Relaxed point defects in CdZn4Te5 (P3m1)

Each is one defect in a periodic cell, named by the atoms that it adds and removes. Nearby atoms may have rearranged, and its site needn't be the most stable one. Unless it was free, the lattice is the bulk crystal's, which may come from another functional.

As in place of one Te atom (AsCd18Te89Zn72, charge -1), relaxed in r2SCAN+rVV10:
180
Lattice="13.02 0 0 6.51 11.2757 0 0 0 35.9829" pbc="T T T"
Cd 4.348 0.033 0.042
Cd 8.691 0.027 0.037
Cd 6.523 3.782 0.026
Cd 13.036 7.541 0.043
Cd 17.372 7.547 0.024
Cd 8.702 7.55 0.028
Cd 13.03 0.038 0.056
Cd 10.868 3.78 0.058
Cd 15.195 3.783 0.056
Te 12.999 0.037 2.843
Te 6.496 3.743 2.816
Te 10.865 3.728 2.844
Te 15.145 3.736 2.841
Te 8.67 7.512 2.822
Te 13.004 7.493 2.83
Te 17.344 7.515 2.814
Te 10.817 11.272 2.828
Te 15.174 11.265 2.824
Zn 4.307 2.508 3.684
Zn 8.675 2.498 3.686
Zn 6.492 6.25 3.659
Zn 10.824 6.227 3.694
Zn 15.185 6.235 3.688
Zn 8.629 10.016 3.693
Zn 12.989 10.006 3.664
Zn 17.358 10.018 3.687
Zn 12.999 2.498 3.918
Te 8.701 2.542 6.303
As 13.03 2.524 6.29
Te 4.336 2.551 6.301
Te 10.837 6.241 6.31
Te 15.219 6.25 6.305
Te 6.518 6.278 6.29
Te 8.643 10.039 6.311
Te 13.019 10.034 6.289
Te 17.394 10.033 6.304
Cd 4.332 0.031 7.412
Cd 8.701 0.022 7.411
Cd 13.02 0.234 7.362
Cd 11.041 3.663 7.362
Cd 15.026 3.671 7.35
Cd 13.032 7.514 7.41
Cd 6.526 3.78 7.455
Cd 4.356 7.535 7.46
Cd 8.694 7.539 7.455
Te 13.012 0.001 10.196
Te 2.164 3.746 10.19
Te 10.853 3.745 10.196
Te 6.504 3.755 10.249
Te 13.018 7.508 10.222
Te 10.844 11.274 10.224
Te 15.181 11.27 10.222
Te 8.678 7.514 10.252
Te 17.354 7.512 10.252
Zn 4.314 2.504 11.08
Zn 8.688 2.503 11.072
Zn 13.021 2.497 11.075
Zn 10.854 6.236 11.068
Zn 15.177 6.231 11.07
Zn 6.505 6.258 11.092
Zn 8.663 10.037 11.076
Zn 13.011 10.012 11.076
Zn 17.359 10.034 11.073
Te 4.354 2.516 13.734
Te 8.7 2.516 13.731
Te 13.038 2.511 13.732
Te 6.531 6.273 13.745
Te 10.869 6.268 13.728
Te 15.206 6.266 13.728
Te 8.697 10.034 13.731
Te 13.039 10.03 13.731
Te 17.381 10.031 13.731
Zn 0.022 0.01 14.605
Zn 4.36 0.01 14.599
Zn 8.705 0.012 14.599
Zn 2.185 3.766 14.604
Zn 6.53 3.767 14.602
Zn 10.874 3.769 14.602
Zn 4.358 7.525 14.599
Zn 8.707 7.529 14.601
Zn 13.04 7.524 14.597
Te 6.51 3.75 17.257
Te 10.851 3.75 17.258
Te 2.17 3.75 17.259
Te 4.338 7.509 17.256
Te 8.682 7.509 17.257
Te 13.02 7.509 17.254
Te 6.51 11.268 17.26
Te 10.851 11.267 17.255
Te 15.191 11.268 17.255
Zn 4.337 2.494 18.133
Zn 8.677 2.495 18.134
Zn 13.017 2.495 18.136
Zn 6.507 6.254 18.129
Zn 10.848 6.252 18.133
Zn 15.186 6.252 18.134
Zn 8.677 10.012 18.133
Zn 13.018 10.011 18.131
Zn 17.357 10.011 18.134
Te 4.339 2.502 20.782
Te 8.679 2.502 20.784
Te 13.019 2.502 20.785
Te 6.509 6.26 20.78
Te 10.849 6.261 20.783
Te 15.189 6.26 20.783
Te 8.68 10.019 20.783
Te 13.019 10.019 20.781
Te 17.359 10.02 20.784
Zn 2.17 3.757 21.66
Zn 6.51 3.757 21.659
Zn 10.85 3.758 21.66
Zn 4.34 7.515 21.659
Zn 8.68 7.515 21.659
Zn 13.02 7.516 21.66
Zn 6.511 11.274 21.66
Zn 10.851 11.274 21.66
Zn 15.189 11.274 21.66
Te 2.168 3.741 24.301
Te 6.508 3.742 24.301
Te 10.848 3.742 24.301
Te 4.339 7.499 24.301
Te 8.678 7.5 24.301
Te 13.018 7.5 24.301
Te 6.508 11.258 24.301
Te 10.848 11.258 24.301
Te 15.188 11.258 24.301
Zn 4.337 2.484 25.177
Zn 8.676 2.484 25.177
Zn 13.017 2.484 25.176
Zn 6.507 6.243 25.179
Zn 10.847 6.244 25.177
Zn 15.187 6.243 25.177
Zn 8.677 10.001 25.177
Zn 13.017 10.002 25.178
Zn 17.357 10.001 25.177
Te 4.336 2.502 27.813
Te 8.675 2.502 27.814
Te 13.016 2.503 27.812
Te 6.506 6.261 27.817
Te 10.846 6.261 27.814
Te 15.186 6.261 27.813
Te 8.677 10.019 27.814
Te 13.015 10.019 27.815
Te 17.356 10.019 27.815
Zn 4.338 0 28.701
Zn 13.018 0 28.697
Zn 6.508 3.757 28.701
Zn 10.848 3.758 28.698
Zn 15.188 3.758 28.698
Zn 8.678 7.517 28.703
Zn 13.018 7.516 28.701
Zn 17.357 7.516 28.702
Zn 15.187 11.274 28.701
Te 4.326 0.001 31.336
Te 13.005 -0.001 31.331
Te 6.497 3.757 31.336
Te 10.835 3.756 31.333
Te 15.175 3.756 31.332
Te 8.668 7.518 31.338
Te 13.007 7.514 31.335
Te 17.346 7.517 31.337
Te 15.175 11.273 31.337
Zn 4.323 2.506 32.212
Zn 8.665 2.503 32.212
Zn 13.004 2.503 32.21
Zn 6.495 6.262 32.211
Zn 10.835 6.259 32.215
Zn 15.174 6.259 32.212
Zn 8.663 10.025 32.214
Zn 13.002 10.019 32.212
Zn 17.345 10.022 32.213
Te 4.337 2.531 34.833
Te 8.694 2.528 34.833
Te 13.027 2.53 34.83
Te 6.521 6.288 34.831
Te 10.862 6.276 34.836
Te 15.197 6.278 34.833
Te 13.021 10.044 34.837
Te 8.679 10.054 34.834
Te 17.37 10.052 34.833

As in place of one Te atom (AsCd18Te89Zn72, atomic moments summing to 0.6 μB), relaxed in r2SCAN+rVV10:
180
Lattice="13.02 0 0 6.51 11.2757 0 0 0 35.9829" pbc="T T T"
Cd 4.361 0.042 0.02
Cd 8.706 0.041 0.022
Cd 13.041 0.047 0.047
Cd 6.533 3.796 0.031
Cd 10.878 3.796 0.045
Cd 15.201 3.792 0.049
Cd 8.704 7.56 0.02
Cd 13.043 7.558 0.018
Cd 17.381 7.558 0.028
Te 13.004 0.016 2.841
Te 6.496 3.736 2.832
Te 10.853 3.734 2.84
Te 15.16 3.734 2.841
Te 8.667 7.502 2.818
Te 13.008 7.5 2.822
Te 17.344 7.506 2.83
Te 10.834 11.259 2.822
Te 15.185 11.263 2.823
Zn 4.31 2.483 3.684
Zn 8.677 2.489 3.687
Zn 6.494 6.243 3.665
Zn 10.833 6.235 3.682
Zn 15.171 6.234 3.683
Zn 8.649 10.005 3.676
Zn 13.009 10.004 3.663
Zn 17.359 10.01 3.689
Zn 13.002 2.493 3.88
As 13.038 2.535 6.275
Te 4.318 2.568 6.317
Te 8.764 2.581 6.316
Te 6.529 6.297 6.298
Te 10.869 6.299 6.31
Te 15.214 6.256 6.313
Te 8.694 10.058 6.305
Te 13.072 10.081 6.294
Te 17.442 10.085 6.317
Cd 13.115 0.257 7.41
Cd 15.026 3.704 7.44
Cd 11.11 3.761 7.413
Cd 4.376 0.047 7.46
Cd 8.75 0.067 7.464
Cd 6.551 3.797 7.473
Cd 4.37 7.57 7.475
Cd 8.709 7.565 7.491
Cd 13.059 7.57 7.46
Te 10.862 3.739 10.234
Te 6.517 11.264 10.231
Te 2.167 3.737 10.251
Te 6.512 3.741 10.269
Te 4.341 7.503 10.271
Te 8.685 7.501 10.285
Te 13.024 7.501 10.265
Te 10.855 11.259 10.264
Te 15.195 11.263 10.265
Zn 4.333 2.484 11.13
Zn 8.692 2.492 11.127
Zn 13.016 2.475 11.139
Zn 6.508 6.242 11.137
Zn 10.854 6.224 11.131
Zn 15.189 6.233 11.131
Zn 8.667 10.013 11.13
Zn 13.022 10.002 11.135
Zn 17.371 10.013 11.125
Te 4.362 2.526 13.771
Te 8.705 2.528 13.77
Te 13.043 2.525 13.779
Te 6.534 6.285 13.778
Te 10.875 6.283 13.772
Te 15.213 6.283 13.772
Te 8.703 10.045 13.773
Te 13.045 10.044 13.774
Te 17.384 10.045 13.769
Zn 0.027 0.025 14.648
Zn 4.366 0.024 14.648
Zn 8.708 0.026 14.646
Zn 2.195 3.781 14.648
Zn 6.537 3.781 14.646
Zn 10.878 3.782 14.648
Zn 4.365 7.543 14.646
Zn 8.709 7.543 14.646
Zn 13.047 7.54 14.648
Te 2.172 3.753 17.289
Te 6.512 3.753 17.287
Te 10.851 3.753 17.289
Te 4.342 7.511 17.286
Te 8.682 7.511 17.287
Te 13.022 7.511 17.289
Te 6.512 11.269 17.289
Te 10.851 11.27 17.288
Te 15.193 11.27 17.287
Zn 4.34 2.495 18.163
Zn 8.679 2.495 18.163
Zn 13.02 2.494 18.162
Zn 6.509 6.253 18.162
Zn 10.849 6.253 18.163
Zn 15.19 6.253 18.163
Zn 8.679 10.011 18.163
Zn 13.02 10.012 18.161
Zn 17.36 10.012 18.163
Te 4.343 2.507 20.804
Te 8.683 2.507 20.804
Te 13.023 2.507 20.804
Te 6.513 6.266 20.804
Te 10.853 6.266 20.804
Te 15.193 6.266 20.804
Te 8.684 10.024 20.804
Te 13.023 10.024 20.803
Te 17.363 10.024 20.804
Zn 0.005 0.003 21.677
Zn 4.345 0.003 21.677
Zn 8.685 0.003 21.677
Zn 2.175 3.762 21.677
Zn 6.515 3.762 21.677
Zn 10.855 3.762 21.677
Zn 4.345 7.52 21.677
Zn 8.685 7.52 21.677
Zn 13.025 7.521 21.677
Te 2.17 3.746 24.317
Te 6.509 3.746 24.318
Te 10.849 3.746 24.318
Te 4.34 7.505 24.318
Te 8.679 7.504 24.318
Te 13.02 7.505 24.318
Te 6.51 11.263 24.317
Te 10.85 11.263 24.318
Te 15.189 11.263 24.318
Zn 4.339 2.488 25.19
Zn 8.678 2.488 25.19
Zn 13.019 2.488 25.189
Zn 6.509 6.247 25.191
Zn 10.849 6.247 25.19
Zn 15.189 6.247 25.19
Zn 8.679 10.005 25.19
Zn 13.018 10.005 25.191
Zn 17.359 10.005 25.19
Te 4.343 2.509 27.83
Te 8.682 2.509 27.83
Te 13.022 2.508 27.829
Te 6.513 6.267 27.831
Te 10.853 6.268 27.829
Te 15.193 6.267 27.829
Te 8.683 10.025 27.83
Te 13.023 10.026 27.83
Te 17.363 10.025 27.829
Zn 0.005 0.004 28.701
Zn 4.345 0.005 28.702
Zn 8.686 0.005 28.702
Zn 2.174 3.763 28.701
Zn 6.515 3.763 28.703
Zn 10.855 3.764 28.701
Zn 4.345 7.521 28.703
Zn 8.686 7.522 28.704
Zn 13.025 7.522 28.703
Te 6.493 3.752 31.343
Te 10.833 3.752 31.34
Te 15.175 3.752 31.34
Te 8.662 7.51 31.343
Te 13.005 7.509 31.343
Te 17.343 7.51 31.343
Te 10.832 11.271 31.342
Te 15.174 11.269 31.341
Te 19.512 11.269 31.34
Zn 4.319 2.498 32.206
Zn 8.661 2.497 32.204
Zn 13.001 2.496 32.201
Zn 6.489 6.254 32.205
Zn 10.83 6.253 32.204
Zn 15.171 6.252 32.206
Zn 8.658 10.014 32.203
Zn 12.999 10.013 32.198
Zn 17.341 10.013 32.203
Te 4.351 2.548 34.838
Te 8.701 2.545 34.835
Te 13.037 2.54 34.827
Te 6.527 6.297 34.837
Te 10.868 6.293 34.833
Te 15.21 6.29 34.838
Te 8.691 10.063 34.833
Te 13.039 10.061 34.828
Te 17.384 10.057 34.833

Sb in place of one Te atom (Cd8SbTe39Zn32, charge +1), loosely relaxed in r2SCAN+rVV10:
80
Lattice="8.68 0 0 4.34 7.5171 0 0 0 35.9829" pbc="T T T"
Cd 6.511 3.681 0.063
Te 10.732 3.864 2.632
Te 4.32 7.44 2.75
Te 4.204 0.009 2.798
Te 6.447 3.62 2.906
Zn 8.713 2.439 3.588
Zn 4.114 2.525 3.56
Zn 10.757 6.306 3.57
Zn 6.443 6.15 3.653
Sb 9.444 2.093 6.124
Te 10.77 6.862 6.214
Te 3.61 2.685 6.255
Te 6.524 5.85 6.32
Cd 4.058 0.142 7.475
Cd 7.724 3.734 7.64
Cd 4.536 7.35 7.649
Cd 10.705 4.545 7.697
Te 6.521 3.661 10.187
Te 10.795 3.771 10.339
Te 8.631 7.483 10.259
Te 4.34 7.436 10.382
Zn 4.3 2.439 11.143
Zn 8.608 2.443 11.237
Zn 6.509 6.13 11.204
Zn 10.79 6.246 11.249
Te 8.733 2.506 13.827
Te 4.373 2.553 13.757
Te 6.559 6.254 13.805
Te 10.863 6.321 13.835
Zn 0.064 0.011 14.705
Zn 4.362 0.067 14.697
Zn 2.221 3.815 14.688
Zn 6.569 3.772 14.705
Te 2.164 3.744 17.296
Te 6.504 3.731 17.308
Te 4.337 7.488 17.311
Te 8.664 7.513 17.303
Zn 4.317 2.481 18.196
Zn 8.667 2.467 18.181
Zn 6.494 6.226 18.189
Zn 10.822 6.235 18.183
Te 4.349 2.513 20.809
Te 8.693 2.512 20.8
Te 6.521 6.268 20.805
Te 10.859 6.273 20.8
Zn 0.022 0.018 21.68
Zn 4.361 0.016 21.684
Zn 2.191 3.779 21.683
Zn 6.533 3.773 21.684
Te 6.5 3.737 24.309
Te 10.838 3.744 24.308
Te 8.67 7.5 24.31
Te 13.008 7.499 24.305
Zn 4.317 2.477 25.169
Zn 8.662 2.475 25.17
Zn 6.488 6.233 25.164
Zn 10.831 6.236 25.175
Te 4.334 2.51 27.805
Te 8.684 2.51 27.804
Te 6.508 6.264 27.797
Te 10.852 6.27 27.811
Zn 4.343 0.011 28.65
Zn 6.518 3.767 28.646
Zn 0.016 0.015 28.659
Zn 10.857 3.776 28.672
Te 6.484 3.729 31.291
Te 10.815 3.756 31.324
Te 8.63 7.503 31.295
Te 13.006 7.5 31.307
Zn 4.304 2.479 32.128
Zn 6.472 6.212 32.149
Zn 10.804 6.266 32.119
Zn 8.635 2.474 32.158
Te 4.329 2.516 34.781
Te 8.703 2.552 34.805
Te 6.521 6.153 34.805
Te 10.827 6.451 34.757
Cd 10.891 3.935 35.781
Cd 0.093 0.036 35.897
Cd 4.258 0.036 35.956

Sb in place of one Te atom (Cd18SbTe89Zn72, charge -1), relaxed in r2SCAN+rVV10:
180
Lattice="13.02 0 0 6.51 11.2757 0 0 0 35.9829" pbc="T T T"
Cd 0.016 0.029 0.008
Cd 4.353 0.015 0.03
Cd 8.694 0.016 0.032
Cd 6.503 3.773 0.018
Cd 15.209 3.798 0.004
Cd 8.687 7.536 0.011
Cd 13.029 7.529 0.034
Cd 17.376 7.548 0.012
Te 6.48 3.731 2.803
Te 10.835 3.727 2.777
Te 15.155 3.738 2.783
Te 8.668 7.493 2.802
Te 13.003 7.486 2.822
Te 17.346 7.5 2.8
Te 10.83 11.248 2.82
Te 15.179 11.247 2.818
Te 19.513 11.274 2.788
Zn 4.29 2.49 3.664
Zn 8.663 2.489 3.654
Zn 6.491 6.238 3.654
Zn 10.825 6.214 3.674
Zn 15.181 6.223 3.68
Zn 8.639 9.997 3.67
Zn 13.004 9.991 3.68
Zn 17.361 9.995 3.674
Zn 12.99 2.486 3.759
Te 4.291 2.513 6.283
Te 8.604 2.504 6.274
Sb 13.016 2.573 6.299
Te 6.517 6.246 6.284
Te 10.836 6.209 6.296
Te 15.268 6.32 6.293
Te 8.67 9.99 6.292
Te 13.027 9.986 6.304
Te 17.425 10.066 6.292
Cd 4.34 0.002 7.405
Cd 8.706 0.001 7.413
Cd 13.088 0.16 7.436
Cd 10.856 3.66 7.434
Cd 15.107 3.805 7.431
Cd 13.029 7.45 7.426
Cd 8.702 7.504 7.445
Cd 6.456 3.746 7.463
Cd 4.407 7.586 7.459
Te 13.019 7.485 10.243
Te 10.841 11.256 10.23
Te 15.187 11.251 10.234
Te 2.178 3.741 10.257
Te 6.507 3.737 10.265
Te 10.837 3.738 10.259
Te 4.341 7.497 10.263
Te 8.682 7.497 10.257
Te 6.499 11.241 10.259
Zn 4.335 2.478 11.112
Zn 8.684 2.474 11.116
Zn 13.018 2.479 11.08
Zn 6.511 6.242 11.111
Zn 10.849 6.233 11.118
Zn 15.188 6.23 11.118
Zn 8.671 10.007 11.106
Zn 13.008 9.997 11.079
Zn 17.345 9.996 11.116
Te 13.023 2.502 13.745
Te 13.023 10.013 13.74
Te 4.342 2.492 13.764
Te 8.678 2.491 13.766
Te 6.521 6.253 13.762
Te 10.857 6.254 13.768
Te 15.203 6.263 13.767
Te 8.689 10.011 13.759
Te 17.367 10.022 13.765
Zn 0.014 0.005 14.62
Zn 10.855 3.747 14.621
Zn 2.169 3.754 14.62
Zn 6.508 3.751 14.632
Zn 4.358 7.52 14.625
Zn 8.688 7.511 14.629
Zn 13.028 7.516 14.625
Zn 10.858 11.265 14.625
Zn 15.188 11.264 14.626
Te 2.169 3.737 17.271
Te 6.509 3.74 17.278
Te 10.849 3.734 17.272
Te 4.341 7.497 17.275
Te 8.68 7.496 17.277
Te 13.019 7.496 17.274
Te 6.511 11.255 17.271
Te 10.852 11.252 17.274
Te 15.187 11.251 17.274
Zn 4.337 2.479 18.144
Zn 8.677 2.478 18.143
Zn 13.018 2.481 18.144
Zn 6.507 6.242 18.148
Zn 10.847 6.235 18.144
Zn 15.188 6.237 18.143
Zn 8.678 9.998 18.145
Zn 13.017 9.995 18.149
Zn 17.358 9.999 18.143
Te 4.34 2.502 20.789
Te 8.68 2.502 20.789
Te 13.021 2.503 20.789
Te 6.51 6.261 20.792
Te 10.851 6.26 20.789
Te 15.191 6.261 20.788
Te 8.68 10.02 20.79
Te 13.02 10.019 20.793
Te 17.361 10.02 20.788
Zn 0.002 0 21.663
Zn 4.341 0 21.664
Zn 8.682 0 21.664
Zn 2.172 3.759 21.663
Zn 6.512 3.757 21.663
Zn 10.852 3.758 21.663
Zn 4.341 7.517 21.663
Zn 8.682 7.517 21.663
Zn 13.022 7.516 21.664
Te 2.168 3.733 24.303
Te 6.508 3.733 24.302
Te 10.848 3.733 24.303
Te 4.338 7.492 24.302
Te 8.679 7.492 24.303
Te 13.018 7.491 24.303
Te 15.188 11.25 24.302
Te 6.508 11.251 24.303
Te 10.848 11.251 24.303
Zn 4.337 2.476 25.177
Zn 8.677 2.475 25.177
Zn 13.018 2.476 25.177
Zn 6.508 6.235 25.175
Zn 10.848 6.234 25.177
Zn 15.188 6.234 25.177
Zn 8.678 9.993 25.176
Zn 13.017 9.992 25.175
Zn 17.358 9.993 25.177
Te 4.337 2.502 27.81
Te 8.678 2.502 27.81
Te 13.017 2.502 27.811
Te 6.507 6.26 27.809
Te 10.847 6.26 27.811
Te 15.187 6.26 27.811
Te 8.677 10.02 27.81
Te 13.017 10.019 27.809
Te 17.358 10.019 27.811
Zn -0.001 0 28.692
Zn 2.169 3.758 28.694
Zn 6.509 3.758 28.688
Zn 10.849 3.758 28.694
Zn 4.339 7.516 28.692
Zn 8.678 7.517 28.688
Zn 13.019 7.517 28.689
Zn 10.85 11.274 28.691
Zn 15.188 11.274 28.691
Te 6.491 3.75 31.318
Te 10.83 3.748 31.323
Te 15.171 3.75 31.323
Te 8.661 7.508 31.319
Te 13.002 7.509 31.319
Te 17.344 7.509 31.323
Te 10.836 11.264 31.322
Te 15.17 11.264 31.321
Te 19.513 11.268 31.323
Zn 4.319 2.492 32.188
Zn 8.654 2.491 32.191
Zn 12.998 2.496 32.201
Zn 6.49 6.252 32.193
Zn 10.829 6.255 32.187
Zn 15.169 6.255 32.19
Zn 8.661 10.012 32.192
Zn 13 10.008 32.204
Zn 17.339 10.013 32.192
Te 4.337 2.509 34.807
Te 8.663 2.51 34.81
Te 13.023 2.535 34.816
Te 6.512 6.274 34.813
Te 10.856 6.286 34.805
Te 15.195 6.295 34.806
Te 8.688 10.038 34.81
Te 13.028 10.032 34.826
Te 17.366 10.047 34.811
Cd 10.835 3.781 35.978

Sb in place of one Te atom (Cd18SbTe89Zn72, atomic moments summing to 0.6 μB), relaxed in r2SCAN+rVV10:
180
Lattice="13.02 0 0 6.51 11.2757 0 0 0 35.9829" pbc="T T T"
Cd 0.022 0.024 -0.001
Cd 4.36 0.034 0.029
Cd 8.705 0.036 0.037
Cd 2.193 3.792 0.005
Cd 6.531 3.79 0.04
Cd 10.863 3.798 -0.001
Cd 8.697 7.549 0.024
Cd 13.04 7.549 0.027
Cd 4.359 7.551 0.036
Te 2.161 3.743 2.801
Te 6.505 3.739 2.841
Te 10.843 3.746 2.794
Te 4.336 7.507 2.839
Te 8.677 7.502 2.82
Te 13.02 7.504 2.829
Te 6.505 11.26 2.794
Te 10.847 11.263 2.829
Te 15.195 11.268 2.838
Zn 4.318 2.494 3.67
Zn 8.688 2.498 3.688
Zn 13.006 2.483 3.701
Zn 6.51 6.247 3.672
Zn 10.847 6.235 3.668
Zn 15.187 6.234 3.669
Zn 8.663 10.01 3.665
Zn 13.022 10.009 3.676
Zn 17.37 10.013 3.689
Te 4.323 2.541 6.313
Sb 13.035 2.528 6.262
Te 8.783 2.583 6.321
Te 6.513 6.275 6.309
Te 10.849 6.348 6.297
Te 15.203 6.271 6.307
Te 8.722 10.012 6.296
Te 13.086 10.085 6.308
Te 17.453 10.081 6.32
Cd 4.375 0.025 7.461
Cd 0.133 0.119 7.484
Cd 8.766 0.067 7.468
Cd 6.552 3.768 7.468
Cd 15.167 3.784 7.543
Cd 11.017 3.87 7.492
Cd 8.672 7.539 7.511
Cd 13.05 7.574 7.461
Cd 17.38 7.569 7.474
Te 8.689 0 10.272
Te 6.51 3.747 10.271
Te 2.172 3.758 10.322
Te 10.851 3.764 10.29
Te 4.343 7.515 10.277
Te 8.682 7.515 10.297
Te 13.021 7.518 10.268
Te 6.519 11.262 10.284
Te 10.851 11.266 10.266
Zn 4.343 2.486 11.148
Zn 8.681 2.5 11.146
Zn 6.508 6.251 11.146
Zn 13.022 10.021 11.14
Zn 17.363 10.019 11.148
Zn 13.008 2.486 11.155
Zn 10.855 6.258 11.157
Zn 15.186 6.273 11.153
Zn 8.679 10.022 11.158
Te 4.367 2.523 13.787
Te 8.704 2.526 13.785
Te 13.042 2.523 13.795
Te 6.532 6.281 13.785
Te 10.877 6.287 13.794
Te 15.213 6.287 13.79
Te 8.709 10.042 13.795
Te 13.047 10.043 13.78
Te 17.383 10.042 13.787
Zn 0.028 0.019 14.661
Zn 4.372 0.02 14.662
Zn 8.707 0.022 14.66
Zn 2.197 3.778 14.658
Zn 6.538 3.779 14.661
Zn 10.877 3.78 14.661
Zn 4.367 7.539 14.661
Zn 8.706 7.537 14.662
Zn 13.048 7.543 14.663
Te 0.002 0.002 17.299
Te 4.344 0.002 17.298
Te 8.682 0.003 17.296
Te 2.173 3.761 17.297
Te 6.513 3.761 17.298
Te 10.852 3.76 17.299
Te 4.343 7.519 17.299
Te 8.682 7.519 17.299
Te 13.023 7.521 17.3
Zn 4.34 2.506 18.171
Zn 8.68 2.506 18.171
Zn 13.02 2.506 18.17
Zn 6.51 6.264 18.173
Zn 10.85 6.264 18.171
Zn 15.19 6.265 18.171
Zn 8.68 10.023 18.171
Zn 13.021 10.024 18.173
Zn 17.36 10.023 18.171
Te 4.341 2.505 20.809
Te 8.681 2.505 20.81
Te 13.022 2.505 20.808
Te 6.511 6.263 20.812
Te 10.851 6.263 20.809
Te 15.191 6.263 20.809
Te 8.681 10.022 20.809
Te 13.021 10.022 20.811
Te 17.361 10.022 20.809
Zn 0.001 0 21.681
Zn 4.341 0 21.681
Zn 8.682 0 21.681
Zn 2.171 3.758 21.681
Zn 6.511 3.758 21.681
Zn 10.852 3.758 21.681
Zn 4.341 7.517 21.681
Zn 8.682 7.517 21.681
Zn 13.022 7.516 21.681
Te 2.171 3.748 24.32
Te 6.511 3.748 24.32
Te 10.851 3.748 24.32
Te 4.341 7.507 24.32
Te 8.681 7.507 24.32
Te 13.021 7.507 24.321
Te 6.511 11.266 24.32
Te 10.851 11.266 24.32
Te 15.192 11.266 24.32
Zn 4.34 2.492 25.193
Zn 8.68 2.493 25.193
Zn 13.02 2.492 25.193
Zn 6.51 6.251 25.192
Zn 10.85 6.251 25.193
Zn 15.191 6.251 25.193
Zn 8.68 10.01 25.193
Zn 13.02 10.009 25.192
Zn 17.36 10.009 25.193
Te 4.34 2.503 27.83
Te 8.68 2.503 27.83
Te 13.02 2.503 27.831
Te 6.509 6.261 27.829
Te 10.849 6.261 27.831
Te 15.19 6.262 27.83
Te 8.68 10.02 27.831
Te 13.02 10.02 27.828
Te 17.359 10.02 27.83
Zn 2.17 3.757 28.704
Zn 6.51 3.757 28.703
Zn 10.85 3.757 28.704
Zn 4.34 7.515 28.703
Zn 8.679 7.515 28.703
Zn 13.02 7.516 28.703
Zn 6.51 11.274 28.704
Zn 10.851 11.274 28.704
Zn 15.189 11.274 28.703
Te 8.67 0 31.341
Te 6.499 3.76 31.341
Te 10.84 3.758 31.341
Te 15.181 3.758 31.342
Te 8.668 7.515 31.341
Te 13.011 7.519 31.341
Te 17.352 7.515 31.342
Te 10.842 11.274 31.342
Te 19.52 11.274 31.341
Zn 4.33 2.503 32.204
Zn 8.666 2.504 32.202
Zn 13.009 2.504 32.204
Zn 6.499 6.262 32.211
Zn 10.839 6.264 32.199
Zn 15.178 6.264 32.202
Zn 8.67 10.019 32.2
Zn 13.01 10.023 32.212
Zn 17.347 10.019 32.201
Te 4.363 2.531 34.832
Te 8.686 2.53 34.831
Te 13.033 2.533 34.827
Te 6.521 6.287 34.842
Te 10.865 6.301 34.825
Te 15.205 6.296 34.831
Te 8.703 10.046 34.826
Te 17.368 10.046 34.83
Te 13.038 10.052 34.843

P in place of one Te atom (Cd8PTe39Zn32, charge +1), relaxed in r2SCAN+rVV10:
80
Lattice="8.68 0 0 4.34 7.5171 0 0 0 35.9829" pbc="T T T"
Cd 6.456 3.602 0.167
Te 10.627 3.827 2.655
Te 4.311 7.425 2.824
Te 8.501 7.448 2.798
Te 6.404 3.516 3.021
Zn 4.014 2.458 3.51
Zn 10.743 6.272 3.58
Zn 6.409 6.074 3.7
Zn 8.701 2.369 3.828
P 9.378 2.19 6.119
Te 3.23 2.523 6.204
Te 10.684 6.902 6.205
Te 6.382 5.772 6.357
Cd 0.157 0.103 7.457
Cd 3.929 0.059 7.482
Cd 7.893 3.727 7.533
Cd 11.03 4.677 7.755
Te 6.616 3.699 10.094
Te 4.356 0.006 10.246
Te 4.407 7.495 10.243
Te 10.862 3.815 10.345
Zn 4.387 2.49 11.098
Zn 6.557 6.17 11.138
Zn 8.642 2.453 11.214
Zn 10.884 6.317 11.209
Te 4.433 2.589 13.719
Te 8.775 2.549 13.799
Te 6.586 6.296 13.75
Te 10.916 6.361 13.801
Zn 0.105 0.056 14.69
Zn 4.4 0.096 14.655
Zn 2.275 3.848 14.656
Zn 6.611 3.822 14.68
Te 0.025 0.003 17.295
Te 4.353 0.019 17.268
Te 2.193 3.772 17.269
Te 6.531 3.762 17.287
Zn 4.343 2.504 18.176
Zn 8.692 2.501 18.174
Zn 6.522 6.256 18.179
Zn 10.849 6.262 18.168
Te 4.364 2.523 20.795
Te 8.709 2.524 20.796
Te 6.538 6.279 20.799
Te 10.873 6.285 20.79
Zn 0.036 0.027 21.678
Zn 4.376 0.028 21.683
Zn 2.207 3.791 21.681
Zn 6.546 3.782 21.681
Te 2.166 3.745 24.31
Te 6.505 3.737 24.31
Te 4.335 7.499 24.308
Te 8.678 7.499 24.312
Zn 4.321 2.474 25.181
Zn 8.669 2.474 25.179
Zn 6.496 6.232 25.174
Zn 10.837 6.234 25.19
Te 4.322 2.5 27.821
Te 8.679 2.497 27.819
Te 6.502 6.258 27.812
Te 10.84 6.259 27.831
Zn 0.004 0.002 28.685
Zn 4.335 0.004 28.683
Zn 6.511 3.758 28.655
Zn 10.85 3.764 28.699
Te 6.457 3.702 31.302
Te 8.607 7.476 31.333
Te 12.986 7.477 31.334
Te 10.8 3.73 31.351
Zn 4.285 2.453 32.173
Zn 8.609 2.456 32.172
Zn 6.446 6.179 32.184
Zn 10.784 6.237 32.157
Te 4.279 2.467 34.831
Te 8.648 2.543 34.825
Te 6.458 6.065 34.847
Te 10.827 6.448 34.797
Cd 10.843 3.921 35.793
Cd 0.1 0.049 35.959
Cd 8.545 7.474 35.955
